Relaxed structures: P21212 Pd7Se4(010) on P21/m HfS3(001)

1 cell of Pd7Se4(010) on 2 of HfS3(001), with [001] along [100]; the film is strained by +2.8% and −4.1% in the plane and +1.8% along its normal. The learned potential PET-MAD placed the film on the substrate, for up to three pairs of terminations. DFT then relaxed up to 6 Å on each side of the interface, with the rest of the substrate held and the rest of the film rigid, and the same atoms of each slab alone.

The interface (12 Hf, 21 Pd, 36 S and 12 Se atoms), relaxed in r2SCAN+rVV10:
81
Lattice="0 5.0957 0 -7.1818 0 0 0 0 53.76" pbc="T T F"
S -6.289 1.917 6.75
S -2.698 1.917 6.75
S -6.282 4.937 6.74
S -2.692 4.937 6.74
Hf -4.49 0.877 8.299
Hf -0.899 0.877 8.299
S -4.49 3.425 9.2
S -0.899 3.425 9.2
S -6.285 0.874 10.147
S -2.694 0.874 10.147
Hf -6.284 3.424 11.044
Hf -2.693 3.424 11.044
S -4.489 2.38 12.59
S -0.898 2.38 12.59
S -4.489 4.452 12.605
S -0.898 4.452 12.605
S -6.284 1.025 15.647
S -2.693 1.025 15.647
S -6.284 3.098 15.663
S -2.693 3.098 15.663
Hf -4.489 2.054 17.208
Hf -0.898 2.054 17.208
S -4.489 4.603 18.11
S -0.898 4.603 18.11
S -6.284 2.053 19.061
S -2.693 2.053 19.061
Hf -6.284 4.602 19.963
Hf -2.693 4.602 19.963
S -4.489 0.535 21.524
S -0.898 0.535 21.524
S -4.489 3.558 21.508
S -0.898 3.558 21.508
S -6.284 2.203 24.566
S -2.693 2.203 24.566
S -6.284 4.276 24.581
S -2.693 4.276 24.581
Hf -4.489 3.232 26.127
Hf -0.898 3.232 26.127
S -4.487 0.681 27.031
S -0.883 0.688 27.058
S -6.293 3.221 27.974
S -2.686 3.23 27.976
Hf -6.243 0.668 28.929
Hf -2.716 0.689 28.9
S -4.452 4.496 30.32
S -4.457 1.938 30.382
S -0.923 4.693 30.387
S -0.866 1.681 30.497
Pd -5.069 0.582 32.211
Pd -0.425 2.057 32.867
Se -6.225 3.984 33.48
Se -2.564 3.044 33.733
Pd -2.568 0.546 33.82
Pd -4.911 2.182 34.412
Pd -7.116 0.499 35.014
Se -4.011 0.421 35.929
Pd -2.096 3.912 36.031
Pd -5.669 3.85 36.486
Se -0.352 2.293 36.563
Pd -3.643 2.18 37.497
Pd -1.355 0.601 37.994
Pd -6.324 2.272 38.864
Se -2.727 3.925 38.886
Se -6.313 4.808 38.872
Pd -4.095 0.634 39.734
Pd -1.812 2.167 40.254
Se -5.071 2.324 41.18
Pd -6.962 3.871 41.222
Pd -3.345 3.938 41.744
Se -1.476 0.401 41.812
Pd -5.411 0.517 42.724
Pd -0.498 2.127 43.233
Pd -2.743 0.438 44.083
Se -2.747 2.983 44.079
Se -6.308 3.913 44.167
Pd -4.929 2.037 44.97
Pd -0.089 0.63 45.49
Pd -2.078 3.897 46.288
Se -3.892 0.409 46.468
Pd -5.693 3.909 46.73
Se -0.38 2.397 47.096

The strained slab of P21212 Pd7Se4(010) alone (21 Pd and 12 Se atoms), relaxed in r2SCAN+rVV10:
33
Lattice="0 5.0957 0 -7.1818 0 0 0 0 28" pbc="T T F"
Pd -5.054 0.7 6.677
Pd -0.34 1.976 7.132
Se -6.134 3.902 7.53
Se -2.444 3.039 7.761
Pd -2.531 0.539 8.043
Pd -4.765 2.284 8.749
Pd -7.011 0.372 9.164
Se -3.963 0.363 10.161
Pd -2.025 3.834 10.17
Se -0.288 2.192 10.721
Pd -5.64 3.813 10.76
Pd -3.584 2.134 11.706
Pd -1.314 0.54 12.198
Pd -6.283 2.212 13.068
Se -2.686 3.864 13.09
Se -6.271 4.747 13.076
Pd -4.053 0.573 13.938
Pd -1.771 2.106 14.458
Se -5.029 2.263 15.384
Pd -6.92 3.811 15.426
Pd -3.304 3.877 15.948
Se -1.435 0.341 16.016
Pd -5.37 0.456 16.927
Pd -0.457 2.067 17.437
Pd -2.702 0.377 18.287
Se -2.706 2.922 18.283
Se -6.266 3.852 18.371
Pd -4.888 1.976 19.174
Pd -0.048 0.569 19.694
Pd -2.037 3.836 20.492
Se -3.85 0.348 20.672
Pd -5.652 3.849 20.934
Se -0.338 2.337 21.3

The interface (12 Hf, 21 Pd, 36 S and 12 Se atoms), relaxed in r2SCAN+rVV10:
81
Lattice="0 5.0957 0 -7.1818 0 0 0 0 53.76" pbc="T T F"
S -6.282 4.937 6.65
S -2.692 4.937 6.65
S -6.289 1.917 6.66
S -2.698 1.917 6.66
Hf -4.49 0.877 8.209
Hf -0.899 0.877 8.209
S -4.49 3.425 9.11
S -0.899 3.425 9.11
S -6.285 0.874 10.057
S -2.694 0.874 10.057
Hf -6.284 3.424 10.954
Hf -2.693 3.424 10.954
S -4.489 2.38 12.5
S -0.898 2.38 12.5
S -4.489 4.452 12.515
S -0.898 4.452 12.515
S -6.284 1.025 15.557
S -2.693 1.025 15.557
S -6.284 3.098 15.573
S -2.693 3.098 15.573
Hf -4.489 2.054 17.118
Hf -0.898 2.054 17.118
S -4.489 4.603 18.02
S -0.898 4.603 18.02
S -6.284 2.053 18.971
S -2.693 2.053 18.971
Hf -6.284 4.602 19.873
Hf -2.693 4.602 19.873
S -4.489 0.535 21.434
S -0.898 0.535 21.434
S -4.489 3.558 21.418
S -0.898 3.558 21.418
S -6.284 2.203 24.476
S -2.693 2.203 24.476
S -6.284 4.276 24.491
S -2.693 4.276 24.491
Hf -4.489 3.232 26.037
Hf -0.898 3.232 26.037
S -4.479 0.697 26.936
S -0.902 0.694 26.936
S -6.283 3.231 27.891
S -2.693 3.227 27.9
Hf -6.28 0.7 28.783
Hf -2.693 0.687 28.807
S -4.52 4.64 30.194
S -0.876 4.655 30.203
S -4.47 1.594 30.547
S -0.88 1.633 30.486
Se -2.765 3.542 32.713
Pd -0.897 1.952 32.863
Se -6.3 0.283 33.215
Pd -4.535 1.972 33.17
Pd -2.464 0.209 34.246
Pd -0.164 3.796 34.709
Pd -5.122 0.327 35.525
Se -5.125 2.84 35.49
Se -1.518 1.981 35.558
Pd -2.904 3.745 36.435
Pd -0.635 0.232 36.942
Se -3.892 0.35 37.857
Pd -5.783 1.898 37.899
Pd -2.167 1.964 38.421
Se -0.298 3.523 38.489
Pd -4.258 3.652 39.395
Pd -6.535 0.165 39.914
Se -1.574 1.053 40.795
Se -5.163 1.94 40.805
Pd -1.571 3.593 40.781
Pd -3.798 0.133 41.66
Pd -6.081 3.687 42.158
Pd -0.946 1.966 43.053
Se -2.779 3.601 43.142
Se -6.461 0.337 43.727
Pd -4.519 1.948 43.678
Pd -2.348 0.324 44.714
Pd -0.096 3.497 45.076
Pd -5.078 0.159 45.883
Se -4.958 2.738 46.037
Se -1.456 1.898 46.352
Pd -2.883 3.789 46.741
Pd -0.465 5.027 47.18

The strained slab of P21212 Pd7Se4(010) alone (21 Pd and 12 Se atoms), relaxed in r2SCAN+rVV10:
33
Lattice="0 5.0957 0 -7.1818 0 0 0 0 28" pbc="T T F"
Se -2.703 3.464 6.699
Pd -0.833 1.935 7.027
Se -6.222 0.33 7.32
Pd -4.426 1.972 7.481
Pd -2.411 0.172 8.272
Pd -0.131 3.798 8.789
Pd -5.126 0.336 9.69
Se -1.509 1.965 9.652
Se -5.116 2.874 9.69
Pd -2.871 3.756 10.537
Pd -0.616 0.231 11.047
Se -3.862 0.359 11.982
Pd -5.752 1.906 12.024
Pd -2.136 1.973 12.546
Se -0.267 3.532 12.614
Pd -4.227 3.66 13.52
Pd -6.504 0.174 14.039
Se -1.543 1.061 14.92
Se -5.132 1.948 14.93
Pd -1.54 3.601 14.906
Pd -3.767 0.142 15.785
Pd -6.051 3.695 16.283
Pd -0.915 1.975 17.178
Se -2.748 3.61 17.267
Pd -4.489 1.956 17.803
Se -6.43 0.345 17.852
Pd -2.318 0.332 18.839
Pd -0.065 3.505 19.201
Pd -5.047 0.167 20.008
Se -4.927 2.747 20.162
Se -1.425 1.906 20.477
Pd -2.852 3.797 20.866
Pd -0.434 5.036 21.305
